Relaxed structures from a DFT study of these cases:
- Al vacancy in RhAl (Pm-3m)
- Rh on Al's site in RhAl (Pm-3m)
- Al on Rh's site in RhAl (Pm-3m)
- Rh vacancy in RhAl (Pm-3m)
- interstitial Al in RhAl (Pm-3m)
- interstitial Rh in RhAl (Pm-3m)

They can include metastable forms and reference structures, such as a clean host or a free molecule. Learned potentials proposed many of the starting structures, and made any amorphous part.

A periodic cell (108 Al and 109 Rh atoms), relaxed in r2SCAN:
217
Lattice="8.9369 8.9369 8.9369 -8.9369 8.9369 -8.9369 -8.9369 8.9369 8.9369" pbc="T T T"
Rh -8.937 9.727 -6.748
Al -10.385 10.401 -4.495
Al -7.489 10.401 -4.495
Al -7.095 7.29 -4.311
Rh -11.912 11.917 -2.98
Rh -8.937 11.925 -2.972
Rh -5.962 11.917 -2.98
Rh -5.882 5.889 -2.91
Rh -5.923 8.957 -2.943
Rh -8.937 8.975 -2.773
Al -4.468 4.469 -1.49
Al -7.44 7.447 -1.451
Al -4.451 7.458 -1.476
Al -10.433 10.441 -1.462
Al -7.441 10.441 -1.462
Al -4.458 10.438 -1.482
Al -13.405 13.406 -1.49
Al -10.426 13.405 -1.491
Al -7.448 13.405 -1.491
Al -4.468 13.406 -1.49
Al -1.489 13.407 -1.489
Rh 0 2.954 0.025
Rh -5.959 5.96 0.016
Rh -2.978 5.975 0
Rh -5.949 8.942 0.014
Rh -2.974 8.943 0.001
Rh -11.916 11.919 0.003
Rh -8.937 11.927 0.01
Rh -5.958 11.919 0.003
Rh -2.979 11.913 -0.003
Rh -11.914 14.895 -0.002
Rh -8.937 14.896 0
Rh -5.96 14.895 -0.002
Rh -2.975 14.895 -0.001
Rh -8.937 8.943 0.07
Al -1.497 4.508 1.487
Al -7.447 7.45 1.5
Al -4.468 7.452 1.492
Al -1.489 7.46 1.49
Al 1.489 7.459 1.49
Al -10.426 10.429 1.497
Al -7.448 10.429 1.497
Al -4.468 10.426 1.49
Al -1.489 10.419 1.487
Al -13.395 13.398 1.477
Al -10.423 13.407 1.487
Al -7.451 13.407 1.487
Al -4.478 13.398 1.477
Al -1.496 13.378 1.475
Al -13.401 16.385 1.489
Al -10.42 16.384 1.487
Al -7.454 16.384 1.487
Al -4.473 16.385 1.489
Al -1.448 16.411 1.515
Al 1.448 16.411 1.515
Al -13.345 19.361 1.491
Al -4.529 19.361 1.491
Rh 0 14.688 2.941
Rh -3.014 3.017 2.997
Rh 0 3.187 3.015
Rh -2.988 5.973 2.982
Rh 0 6.029 2.983
Rh -8.937 8.938 2.978
Rh -5.955 8.938 2.978
Rh -2.982 8.938 2.978
Rh 0 8.938 2.978
Rh 0 11.846 2.973
Rh -11.91 11.915 2.973
Rh -8.937 11.921 2.977
Rh -5.963 11.915 2.973
Rh -2.988 11.902 2.974
Rh -14.86 14.858 2.959
Rh -11.9 14.892 2.973
Rh -8.937 14.896 2.976
Rh -5.974 14.892 2.973
Rh -3.014 14.858 2.959
Rh -14.866 17.874 2.978
Rh -11.888 17.875 2.978
Rh -8.937 17.875 2.978
Rh -5.986 17.875 2.978
Rh -3.008 17.874 2.978
Rh 0 17.085 3.767
Al -4.478 4.478 4.479
Al -1.496 4.498 4.482
Al 1.496 4.498 4.482
Al 4.478 4.478 4.479
Al -7.448 7.446 4.459
Al -4.468 7.449 4.466
Al -1.489 7.457 4.469
Al 1.489 7.457 4.469
Al -10.426 10.425 4.456
Al -7.447 10.425 4.456
Al -4.468 10.423 4.464
Al -1.489 10.416 4.466
Al 1.489 10.416 4.466
Al -13.388 13.392 4.458
Al -10.422 13.406 4.464
Al -7.452 13.406 4.464
Al -4.485 13.392 4.458
Al -1.497 13.367 4.469
Al 1.497 13.367 4.469
Al -13.345 16.388 4.465
Al -10.416 16.385 4.468
Al -7.458 16.385 4.468
Al -4.529 16.388 4.465
Al -13.401 19.364 4.467
Al -10.42 19.365 4.469
Al -7.454 19.365 4.469
Al -4.473 19.364 4.467
Al -1.842 16.227 4.626
Rh -5.949 8.934 5.942
Rh -11.915 11.915 5.941
Rh -8.937 11.919 5.946
Rh -5.959 11.915 5.941
Rh 0 14.922 5.931
Rh -5.958 5.956 5.954
Rh -2.979 5.962 5.959
Rh 0 5.97 5.968
Rh 2.979 5.962 5.959
Rh -2.974 8.933 5.955
Rh 0 8.937 5.961
Rh 2.974 8.933 5.955
Rh -2.978 11.9 5.956
Rh 0 11.906 5.959
Rh 2.978 11.9 5.956
Rh -3.054 14.826 6.027
Rh -11.894 14.893 5.96
Rh -8.937 14.897 5.955
Rh -5.98 14.893 5.96
Rh -11.9 17.88 5.96
Rh -8.937 17.876 5.957
Rh -5.974 17.88 5.96
Rh -3.014 17.894 5.994
Rh -11.914 20.854 5.958
Rh -8.937 20.853 5.957
Rh -5.96 20.854 5.958
Al -4.458 7.437 7.438
Al -1.486 7.447 7.447
Al 1.486 7.447 7.447
Al 4.458 7.437 7.438
Al -7.439 10.429 7.408
Al -4.451 10.418 7.432
Al -1.485 10.424 7.447
Al 1.485 10.424 7.447
Al 4.451 10.418 7.432
Al -10.405 13.404 7.448
Al -7.468 13.404 7.448
Al -4.468 13.406 7.447
Al -1.468 13.408 7.445
Al 1.468 13.408 7.445
Al -10.422 16.389 7.446
Al -7.452 16.389 7.446
Al -10.423 19.365 7.446
Al -7.451 19.365 7.446
Al -7.448 22.344 7.448
Al -4.485 16.395 7.461
Al -1.497 16.383 7.485
Al -4.478 19.375 7.455
Rh -5.923 8.918 8.899
Rh -2.963 8.933 8.933
Rh 0 8.936 8.937
Rh 2.963 8.933 8.933
Rh 5.923 8.918 8.899
Rh -2.957 11.919 8.933
Rh 0 11.915 8.938
Rh 2.957 11.919 8.933
Rh -5.882 11.986 8.866
Rh 5.882 11.986 8.866
Rh -8.937 14.907 8.934
Rh -5.959 14.912 8.937
Rh 0 14.893 8.947
Rh -8.937 17.876 8.932
Rh -5.963 17.88 8.938
Rh -8.937 20.842 8.925
Rh -5.958 20.85 8.934
Rh -8.937 23.825 8.928
Rh -5.962 23.832 8.936
Rh -2.978 14.897 8.953
Rh -2.988 17.878 8.951
Al -7.095 10.586 10.267
Al 7.095 10.586 10.267
Al -1.479 10.428 10.425
Al 1.479 10.428 10.425
Al -7.439 13.445 10.424
Al -4.451 13.42 10.435
Al -1.485 13.406 10.429
Al 1.485 13.406 10.429
Al 4.451 13.42 10.435
Al -4.468 16.389 10.429
Al -1.489 16.387 10.437
Al -7.448 19.356 10.424
Al -4.468 19.363 10.427
Al -7.441 22.315 10.411
Rh -2.963 11.92 11.92
Rh 0 11.916 11.917
Rh 2.963 11.92 11.92
Rh -5.923 11.954 11.934
Rh -5.949 14.91 11.919
Rh -2.974 14.897 11.92
Rh 0 14.891 11.916
Rh 2.974 14.897 11.92
Rh -5.955 17.875 11.915
Rh -2.982 17.875 11.915
Rh -5.949 20.839 11.911
Al -1.486 13.405 13.406
Al 1.486 13.405 13.406
Al -4.468 16.386 13.403
Al -1.489 16.383 13.396
Al -4.468 19.36 13.401
Rh 0 17.87 14.823
Rh -2.979 14.893 14.89
Rh 0 14.885 14.882
Rh -2.988 17.871 14.879
Al -1.497 19.366 16.345
Al -1.496 16.371 16.355
Al 1.496 16.371 16.355
Rh 0 17.837 17.666

A periodic cell (109 Al and 108 Rh atoms), relaxed in r2SCAN:
217
Lattice="8.9369 8.9369 8.9369 -8.9369 8.9369 -8.9369 -8.9369 8.9369 8.9369" pbc="T T T"
Al -8.232 9.641 -7.447
Rh -6.052 9.03 -5.995
Rh -8.844 11.822 -5.995
Rh -5.953 5.958 -5.943
Rh -11.916 11.921 -5.943
Rh -5.832 12.041 -5.576
Al -4.47 4.471 -4.467
Al -4.49 7.468 -4.474
Al -13.402 13.404 -4.467
Al -10.406 13.383 -4.474
Al -7.422 7.425 -4.407
Al -7.448 10.426 -4.372
Al -4.447 10.4 -4.407
Al -10.449 10.451 -4.407
Al -7.474 13.427 -4.407
Al -4.395 13.479 -4.376
Rh -5.951 5.95 -2.966
Rh -2.98 5.957 -2.979
Rh -2.972 8.929 -2.966
Rh -11.924 11.923 -2.966
Rh -2.964 11.912 -2.951
Rh -8.945 14.902 -2.966
Rh -5.962 14.91 -2.951
Rh -5.95 8.928 -2.95
Rh -8.945 11.923 -2.95
Rh -5.954 11.92 -2.822
Al -4.465 4.467 -1.49
Al -4.459 7.437 -1.478
Al -1.489 7.443 -1.49
Al -4.461 10.423 -1.456
Al -1.483 10.42 -1.482
Al -13.407 13.408 -1.49
Al -10.437 13.414 -1.478
Al -7.45 13.413 -1.456
Al -1.488 13.391 -1.489
Al -7.448 10.426 -1.437
Al -4.463 13.411 -1.449
Rh -2.979 2.984 -0.015
Rh -5.949 5.948 0.005
Rh -2.964 5.942 0.003
Rh -5.947 8.925 0.014
Rh -2.97 8.926 0.005
Rh 0.003 8.934 0.001
Rh -11.926 11.925 0.005
Rh -8.949 11.927 0.014
Rh -5.956 11.918 0.045
Rh -2.968 11.912 0.013
Rh -14.89 14.895 -0.015
Rh -11.931 14.909 0.003
Rh -8.947 14.904 0.005
Rh -5.962 14.906 0.013
Rh -2.976 14.898 0.01
Al -1.449 4.427 1.489
Al -4.46 4.461 1.489
Al 1.485 4.627 1.489
Al -4.455 7.433 1.489
Al -1.483 7.438 1.489
Al -7.448 10.426 1.489
Al -4.461 10.42 1.489
Al -1.481 10.421 1.489
Al 1.489 10.426 1.489
Al -13.413 13.413 1.489
Al -10.441 13.418 1.489
Al -7.453 13.412 1.489
Al -4.464 13.41 1.489
Al -1.479 13.413 1.489
Al 1.478 13.394 1.489
Al -13.447 16.425 1.489
Al -10.436 16.391 1.489
Al -7.453 16.393 1.489
Al -4.461 16.395 1.489
Al -1.42 16.454 1.489
Al -13.247 19.358 1.489
Al -4.48 19.352 1.489
Rh -5.956 11.918 2.934
Rh -5.949 5.948 2.974
Rh -2.964 5.942 2.976
Rh -0.006 5.957 2.994
Rh 2.987 5.987 3.007
Rh -5.947 8.925 2.965
Rh -2.97 8.926 2.974
Rh 0.003 8.934 2.978
Rh 2.975 8.945 2.981
Rh -11.926 11.925 2.974
Rh -8.949 11.927 2.965
Rh -2.968 11.912 2.966
Rh 0.003 11.907 2.981
Rh 2.975 11.917 2.978
Rh -11.931 14.909 2.976
Rh -8.947 14.904 2.974
Rh -5.962 14.906 2.966
Rh -2.976 14.898 2.969
Rh -0.009 14.864 3.007
Rh -11.917 17.868 2.994
Rh -8.94 17.876 2.978
Rh -5.967 17.877 2.981
Rh -3.009 17.864 3.007
Rh -8.929 20.848 2.981
Rh -5.956 20.849 2.978
Rh -11.887 20.861 3.007
Rh -0.127 17.747 3.361
Al -7.448 10.426 4.416
Al -4.461 10.423 4.435
Al -7.45 13.413 4.435
Al -4.463 13.411 4.428
Al -4.459 7.437 4.457
Al -1.489 7.443 4.469
Al 1.489 7.451 4.476
Al 4.466 7.46 4.468
Al -1.483 10.42 4.461
Al 1.489 10.426 4.468
Al 4.461 10.431 4.461
Al -10.437 13.414 4.457
Al -1.488 13.391 4.468
Al 1.489 13.4 4.476
Al -10.43 16.385 4.469
Al -7.454 16.39 4.461
Al -4.482 16.386 4.468
Al -10.422 19.363 4.476
Al -7.448 19.363 4.468
Al -4.474 19.363 4.476
Al -1.564 16.31 4.561
Rh -5.954 11.92 5.801
Rh -5.951 5.95 5.945
Rh -5.95 8.928 5.929
Rh -2.972 8.929 5.945
Rh -11.924 11.923 5.945
Rh -8.945 11.923 5.929
Rh -2.964 11.912 5.93
Rh -8.945 14.902 5.945
Rh -5.962 14.91 5.93
Rh -2.98 5.957 5.958
Rh 5.957 5.957 5.958
Rh -0.001 8.936 5.958
Rh 2.972 8.943 5.958
Rh 0.006 11.908 5.958
Rh 2.978 11.915 5.958
Rh -2.98 14.894 5.958
Rh 0.003 14.878 5.986
Rh -8.938 17.873 5.958
Rh -5.965 17.88 5.958
Rh -2.995 17.876 5.986
Rh -8.931 20.845 5.958
Rh -5.958 20.852 5.958
Rh -0.005 17.868 6.114
Al -7.422 7.425 7.386
Al -1.494 7.448 7.446
Al 4.454 7.449 7.448
Al -7.448 10.426 7.351
Al -4.447 10.4 7.386
Al -1.485 10.426 7.44
Al 1.489 10.426 7.448
Al 4.463 10.426 7.44
Al -10.449 10.451 7.386
Al -7.474 13.427 7.386
Al -1.477 13.403 7.448
Al -4.395 13.479 7.355
Al -7.448 16.388 7.44
Al -4.471 16.397 7.448
Al -7.448 19.363 7.448
Al -7.448 22.337 7.44
Al -4.49 7.468 7.453
Al 1.483 7.454 7.455
Al -10.406 13.383 7.453
Al 1.495 13.398 7.455
Al -1.496 16.378 7.488
Al 1.491 16.375 7.481
Al -4.476 19.368 7.455
Al -1.498 19.365 7.481
Rh -5.832 12.041 8.555
Rh -2.98 8.931 8.922
Rh -0.003 8.939 8.938
Rh 2.97 8.94 8.934
Rh 5.927 8.928 8.909
Rh -2.95 11.924 8.909
Rh 0.008 11.911 8.934
Rh 2.98 11.912 8.938
Rh -8.943 14.893 8.922
Rh -5.95 14.924 8.909
Rh -2.983 14.891 8.947
Rh 0.003 14.882 8.95
Rh -5.962 17.881 8.934
Rh -2.991 17.877 8.95
Rh -8.934 20.844 8.934
Rh -5.962 20.854 8.938
Rh -8.946 23.801 8.909
Rh -6.052 9.03 8.974
Rh -8.844 11.822 8.974
Rh -0.003 17.871 8.982
Al -1.479 10.437 10.426
Al 1.489 10.426 10.426
Al 7.288 10.43 10.426
Al -6.663 11.211 10.426
Al -4.539 13.335 10.426
Al -1.498 13.394 10.426
Al 1.494 13.396 10.426
Al -7.437 16.395 10.426
Al -4.48 16.376 10.426
Al -1.495 16.378 10.426
Al 1.494 16.376 10.426
Al -4.478 19.367 10.426
Al -1.498 19.368 10.426
Al -7.444 25.162 10.426
Rh -2.983 14.891 11.906
Rh 0.003 14.882 11.903
Rh -2.991 17.877 11.903
Rh -0.003 17.871 11.871
Al -1.477 13.403 13.404
Al 1.495 13.398 13.398
Al -1.496 16.378 13.365
Al 1.491 16.375 13.372
Al -1.498 19.365 13.372
Rh -0.005 17.868 14.739
Rh 0.003 14.878 14.867
Rh -2.995 17.876 14.867
Al -1.564 16.31 16.292
Rh -0.127 17.747 17.492

A periodic cell (108 Al and 107 Rh atoms), relaxed in r2SCAN:
215
Lattice="8.9369 8.9369 8.9369 -8.9369 8.9369 -8.9369 -8.9369 8.9369 8.9369" pbc="T T T"
Al -7.509 7.509 -7.509
Rh -5.964 5.964 -5.964
Rh -5.967 8.937 -5.967
Rh -8.937 8.937 -5.923
Al -4.468 4.468 -4.468
Al -4.476 7.449 -4.476
Al -7.45 7.45 -4.471
Al -10.423 10.423 -4.471
Al -7.45 10.423 -4.471
Al -4.476 10.424 -4.476
Rh -2.972 2.972 -2.972
Rh -5.957 5.957 -2.979
Rh -2.98 5.958 -2.98
Rh -8.937 8.937 -2.953
Rh -5.957 8.937 -2.979
Rh -2.981 8.937 -2.981
Rh -11.916 11.916 -2.979
Rh -8.937 11.917 -2.979
Rh -5.957 11.916 -2.979
Rh -2.98 11.916 -2.98
Al -4.461 4.461 -1.488
Al -1.486 4.465 -1.486
Al -7.447 7.447 -1.488
Al -4.468 7.446 -1.491
Al -1.49 7.449 -1.49
Al -10.427 10.427 -1.488
Al -7.447 10.427 -1.488
Al -4.468 10.428 -1.491
Al -1.49 10.425 -1.49
Al -13.413 13.413 -1.488
Al -10.428 13.405 -1.491
Al -7.446 13.405 -1.491
Al -4.461 13.413 -1.488
Al -1.486 13.408 -1.486
Al -1.428 1.428 -1.428
Rh -2.97 2.97 0
Rh 0 3.014 0
Rh -5.956 5.956 0
Rh -2.98 5.958 0
Rh 0 5.984 0
Rh -8.937 8.937 0
Rh -5.956 8.937 0
Rh -2.981 8.937 0
Rh 0 8.937 0
Rh -11.918 11.918 0
Rh -8.937 11.918 0
Rh -5.956 11.918 0
Rh -2.98 11.916 0
Rh 0 11.89 0
Rh -14.904 14.904 0
Rh -11.916 14.894 0
Rh -8.937 14.893 0
Rh -5.958 14.894 0
Rh -2.97 14.904 0
Rh 0 14.86 0
Al -1.428 1.428 1.428
Al 1.428 1.428 1.428
Al -1.428 16.445 1.428
Al -4.461 4.461 1.488
Al -1.486 4.465 1.486
Al 1.486 4.465 1.486
Al -7.447 7.447 1.488
Al -4.468 7.446 1.491
Al -1.49 7.449 1.49
Al 1.49 7.449 1.49
Al -10.427 10.427 1.488
Al -7.447 10.427 1.488
Al -4.468 10.428 1.491
Al -1.49 10.425 1.49
Al 1.49 10.425 1.49
Al -13.413 13.413 1.488
Al -10.428 13.405 1.491
Al -7.446 13.405 1.491
Al -4.461 13.413 1.488
Al -1.486 13.408 1.486
Al 1.486 13.408 1.486
Al -13.408 16.387 1.486
Al -10.425 16.384 1.49
Al -7.449 16.384 1.49
Al -4.465 16.387 1.486
Rh -2.972 2.972 2.972
Rh 0 2.97 2.97
Rh 2.972 2.972 2.972
Rh -5.957 5.957 2.979
Rh -2.98 5.958 2.98
Rh 0 5.958 2.98
Rh 2.98 5.958 2.98
Rh -8.937 8.937 2.953
Rh -5.957 8.937 2.979
Rh -2.981 8.937 2.981
Rh 0 8.937 2.981
Rh 2.981 8.937 2.981
Rh -11.916 11.916 2.979
Rh -8.937 11.917 2.979
Rh -5.957 11.916 2.979
Rh -2.98 11.916 2.98
Rh 0 11.916 2.98
Rh 2.98 11.916 2.98
Rh -11.916 14.894 2.98
Rh -8.937 14.893 2.981
Rh -5.958 14.894 2.98
Rh -2.972 14.901 2.972
Rh 0 14.904 2.97
Rh -11.916 17.874 2.98
Rh -8.937 17.874 2.981
Rh -5.958 17.874 2.98
Rh -2.97 17.874 2.97
Al -4.468 4.468 4.468
Al -1.488 4.461 4.461
Al 1.488 4.461 4.461
Al 4.468 4.468 4.468
Al -4.476 7.449 4.476
Al -1.491 7.446 4.468
Al 1.491 7.446 4.468
Al 4.476 7.449 4.476
Al -7.45 7.45 4.471
Al -10.423 10.423 4.471
Al -7.45 10.423 4.471
Al -4.476 10.424 4.476
Al -1.491 10.428 4.468
Al 1.491 10.428 4.468
Al 4.476 10.424 4.476
Al -10.424 13.397 4.476
Al -7.449 13.397 4.476
Al -4.468 13.405 4.468
Al -1.488 13.413 4.461
Al 1.488 13.413 4.461
Al -10.428 16.383 4.468
Al -7.446 16.383 4.468
Al -4.461 16.386 4.461
Al -1.486 16.387 4.465
Al -10.428 19.364 4.468
Al -7.446 19.364 4.468
Al -4.461 19.361 4.461
Rh -8.937 8.937 5.923
Rh -5.964 5.964 5.964
Rh -2.979 5.957 5.957
Rh 0 5.956 5.956
Rh 2.979 5.957 5.957
Rh 5.964 5.964 5.964
Rh -5.967 8.937 5.967
Rh -2.979 8.937 5.957
Rh 0 8.937 5.956
Rh 2.979 8.937 5.957
Rh 5.967 8.937 5.967
Rh -8.937 11.907 5.967
Rh -5.964 11.909 5.964
Rh -2.979 11.916 5.957
Rh 0 11.918 5.956
Rh 2.979 11.916 5.957
Rh -8.937 14.894 5.957
Rh -5.957 14.895 5.957
Rh -2.98 14.894 5.958
Rh 0 14.894 5.958
Rh -8.937 17.874 5.956
Rh -5.956 17.874 5.956
Rh -2.98 17.874 5.958
Rh -8.937 20.853 5.957
Rh -5.957 20.853 5.957
Al -1.488 7.447 7.447
Al 1.488 7.447 7.447
Al -1.488 10.427 7.447
Al 1.488 10.427 7.447
Al -4.476 13.397 7.449
Al -1.491 13.405 7.446
Al 1.491 13.405 7.446
Al -7.447 16.386 7.447
Al -4.468 16.383 7.446
Al -1.49 16.384 7.449
Al -7.447 19.362 7.447
Al -4.468 19.364 7.446
Al -7.509 7.509 7.509
Al -4.471 7.45 7.45
Al 4.471 7.45 7.45
Al 7.509 7.509 7.509
Al -7.509 10.365 7.509
Al -4.471 10.423 7.45
Al 4.471 10.423 7.45
Al -7.45 13.402 7.45
Al -7.45 22.345 7.45
Rh -5.923 8.937 8.937
Rh -2.953 8.937 8.937
Rh 0 8.937 8.937
Rh 2.953 8.937 8.937
Rh 5.923 8.937 8.937
Rh -5.967 11.907 8.937
Rh -2.979 11.917 8.937
Rh 0 11.918 8.937
Rh 2.979 11.917 8.937
Rh -5.957 14.894 8.937
Rh -2.981 14.893 8.937
Rh 0 14.893 8.937
Rh -5.956 17.874 8.937
Rh -2.981 17.874 8.937
Rh -5.957 20.853 8.937
Al -4.471 10.423 10.423
Al -1.488 10.427 10.427
Al 1.488 10.427 10.427
Al 4.471 10.423 10.423
Al -4.476 13.397 10.424
Al -1.491 13.405 10.428
Al 1.491 13.405 10.428
Al -4.468 16.383 10.428
Al -1.49 16.384 10.425
Al -4.468 19.364 10.428
Rh -2.979 11.916 11.916
Rh 0 11.918 11.918
Rh 2.979 11.916 11.916
Rh -2.98 14.894 11.916
Rh 0 14.894 11.916
Rh -2.98 17.874 11.916
Al -1.488 13.413 13.413
Al 1.488 13.413 13.413
Al -1.486 16.387 13.408
Rh 0 14.904 14.904

A periodic cell (107 Al and 108 Rh atoms), relaxed in r2SCAN:
215
Lattice="8.9369 8.9369 8.9369 -8.9369 8.9369 -8.9369 -8.9369 8.9369 8.9369" pbc="T T T"
Al -7.447 7.506 -7.447
Rh -5.953 8.932 -5.953
Al -4.469 4.472 -4.469
Al -7.447 7.461 -4.482
Al -4.486 7.465 -4.486
Al -10.412 10.426 -4.482
Al -7.447 10.426 -4.527
Al -4.482 10.426 -4.482
Rh -2.976 2.979 -2.976
Rh -5.958 5.961 -2.982
Rh -2.979 5.958 -2.979
Rh -8.933 8.941 -2.971
Rh -5.962 8.941 -2.971
Rh -2.982 8.937 -2.982
Rh -11.913 11.916 -2.982
Rh -8.933 11.912 -2.971
Rh -5.962 11.912 -2.971
Rh -2.982 11.916 -2.982
Al -1.475 1.489 -1.475
Al -4.465 4.468 -1.489
Al -1.472 4.451 -1.472
Al -7.447 7.449 -1.492
Al -4.469 7.448 -1.493
Al -1.489 7.444 -1.489
Al -10.425 10.426 -1.492
Al -7.447 10.426 -1.491
Al -4.47 10.426 -1.492
Al -1.492 10.426 -1.492
Al -13.406 13.409 -1.489
Al -10.426 13.405 -1.493
Al -7.447 13.404 -1.492
Al -4.469 13.405 -1.493
Al -1.489 13.409 -1.489
Rh -0.005 2.984 -0.005
Rh -5.957 5.958 -0.001
Rh -2.976 5.955 0
Rh 0.004 5.966 0.004
Rh -8.938 8.936 0.003
Rh -5.957 8.936 0.003
Rh -2.979 8.936 -0.001
Rh -0.001 8.94 -0.001
Rh -11.916 11.917 -0.001
Rh -8.938 11.916 0.003
Rh -5.957 11.916 0.003
Rh -2.979 11.917 -0.001
Rh -0.001 11.913 -0.001
Rh -11.918 14.897 0
Rh -8.938 14.895 -0.001
Rh -5.957 14.895 -0.001
Rh -2.976 14.897 0
Rh 0.004 14.887 0.004
Al -1.431 1.489 1.489
Al 1.489 4.41 1.489
Al -4.466 4.467 1.489
Al -1.475 4.454 1.489
Al -7.447 7.447 1.489
Al -4.466 7.445 1.489
Al -1.488 7.445 1.489
Al 1.489 7.446 1.489
Al -10.427 10.426 1.489
Al -7.447 10.426 1.489
Al -4.468 10.426 1.489
Al -1.49 10.426 1.489
Al 1.489 10.426 1.489
Al -13.407 13.408 1.489
Al -10.429 13.408 1.489
Al -7.447 13.406 1.489
Al -4.466 13.408 1.489
Al -1.488 13.408 1.489
Al 1.489 13.407 1.489
Al -13.419 16.398 1.489
Al -10.429 16.386 1.489
Al -7.447 16.383 1.489
Al -4.466 16.386 1.489
Al -1.475 16.398 1.489
Rh -0.005 2.984 2.984
Rh 2.984 2.984 2.984
Rh -5.957 5.958 2.98
Rh -2.976 5.955 2.979
Rh 0.004 5.966 2.975
Rh 2.975 5.966 2.975
Rh -8.938 8.936 2.976
Rh -5.957 8.936 2.976
Rh -2.979 8.936 2.98
Rh -0.001 8.94 2.98
Rh 2.98 8.94 2.98
Rh -11.916 11.917 2.98
Rh -8.938 11.916 2.976
Rh -5.957 11.916 2.976
Rh -2.979 11.917 2.98
Rh -0.001 11.913 2.98
Rh 2.98 11.913 2.98
Rh -11.918 14.897 2.979
Rh -8.938 14.895 2.98
Rh -5.957 14.895 2.98
Rh -2.976 14.897 2.979
Rh 0.004 14.887 2.975
Rh 2.975 14.887 2.975
Rh -11.908 17.878 2.975
Rh -8.934 17.873 2.98
Rh -5.961 17.873 2.98
Rh -2.987 17.878 2.975
Rh -0.005 17.868 2.984
Al -4.465 4.468 4.468
Al -1.472 4.451 4.451
Al 1.489 4.454 4.454
Al 4.451 4.451 4.451
Al -7.447 7.449 4.471
Al -4.469 7.448 4.472
Al -1.489 7.444 4.468
Al 1.489 7.445 4.467
Al 4.468 7.444 4.468
Al -10.425 10.426 4.471
Al -7.447 10.426 4.47
Al -4.47 10.426 4.471
Al -1.492 10.426 4.471
Al 1.489 10.426 4.469
Al 4.471 10.426 4.471
Al -10.426 13.405 4.472
Al -7.447 13.404 4.471
Al -4.469 13.405 4.472
Al -1.489 13.409 4.468
Al 1.489 13.408 4.467
Al -10.43 16.385 4.468
Al -7.447 16.382 4.471
Al -4.465 16.385 4.468
Al -1.472 16.402 4.451
Al -10.429 19.363 4.467
Al -7.447 19.363 4.469
Al -4.466 19.363 4.467
Rh -8.933 8.941 5.95
Rh -5.962 8.941 5.95
Rh -8.933 11.912 5.95
Rh -5.962 11.912 5.95
Rh -5.958 5.961 5.961
Rh -2.979 5.958 5.958
Rh 0 5.955 5.955
Rh 2.979 5.955 5.955
Rh 5.958 5.958 5.958
Rh -2.982 8.937 5.961
Rh -0.001 8.936 5.958
Rh 2.98 8.936 5.958
Rh 5.961 8.937 5.961
Rh -2.982 11.916 5.961
Rh -0.001 11.917 5.958
Rh 2.98 11.917 5.958
Rh -8.937 14.892 5.961
Rh -5.958 14.892 5.961
Rh -2.979 14.895 5.958
Rh 0 14.897 5.955
Rh -8.938 17.873 5.958
Rh -5.957 17.873 5.958
Rh -2.976 17.874 5.955
Rh -8.938 20.853 5.958
Rh -5.957 20.853 5.958
Al -1.493 7.448 7.448
Al 1.489 7.445 7.445
Al 4.472 7.448 7.448
Al -1.492 10.426 7.449
Al 1.489 10.426 7.447
Al 4.471 10.426 7.449
Al -1.493 13.405 7.448
Al 1.489 13.408 7.445
Al -7.447 16.382 7.449
Al -4.469 16.38 7.448
Al -1.489 16.385 7.444
Al -7.447 19.363 7.447
Al -4.466 19.363 7.445
Al -7.447 22.344 7.449
Al -7.447 7.461 7.461
Al -4.486 7.465 7.465
Al 7.465 7.465 7.465
Al -7.447 10.426 7.506
Al -4.482 10.426 7.461
Al -7.447 13.391 7.461
Al -4.486 13.388 7.465
Rh -5.953 8.932 8.932
Rh -2.971 8.941 8.941
Rh 0.003 8.936 8.936
Rh 2.976 8.936 8.936
Rh 5.95 8.941 8.941
Rh 8.932 8.932 8.932
Rh -5.953 11.921 8.932
Rh -2.971 11.912 8.941
Rh 0.003 11.916 8.936
Rh 2.976 11.916 8.936
Rh 5.95 11.912 8.941
Rh -5.962 14.903 8.941
Rh -2.982 14.892 8.937
Rh -0.001 14.895 8.936
Rh -5.957 17.877 8.936
Rh -2.979 17.873 8.936
Rh -5.957 20.85 8.936
Rh -5.962 23.824 8.941
Al -4.527 10.426 10.426
Al -1.491 10.426 10.426
Al 1.489 10.426 10.426
Al 4.47 10.426 10.426
Al -4.482 13.391 10.426
Al -1.492 13.404 10.426
Al 1.489 13.406 10.426
Al -4.47 16.382 10.426
Al -1.492 16.382 10.426
Al -4.468 19.363 10.426
Rh -2.971 11.912 11.912
Rh 0.003 11.916 11.916
Rh 2.976 11.916 11.916
Rh 5.95 11.912 11.912
Rh -2.982 14.892 11.916
Rh -0.001 14.895 11.917
Rh -2.979 17.873 11.917
Al -1.493 13.405 13.405
Al 1.489 13.408 13.408
Al -1.489 16.385 13.409
Rh 0 14.897 14.897
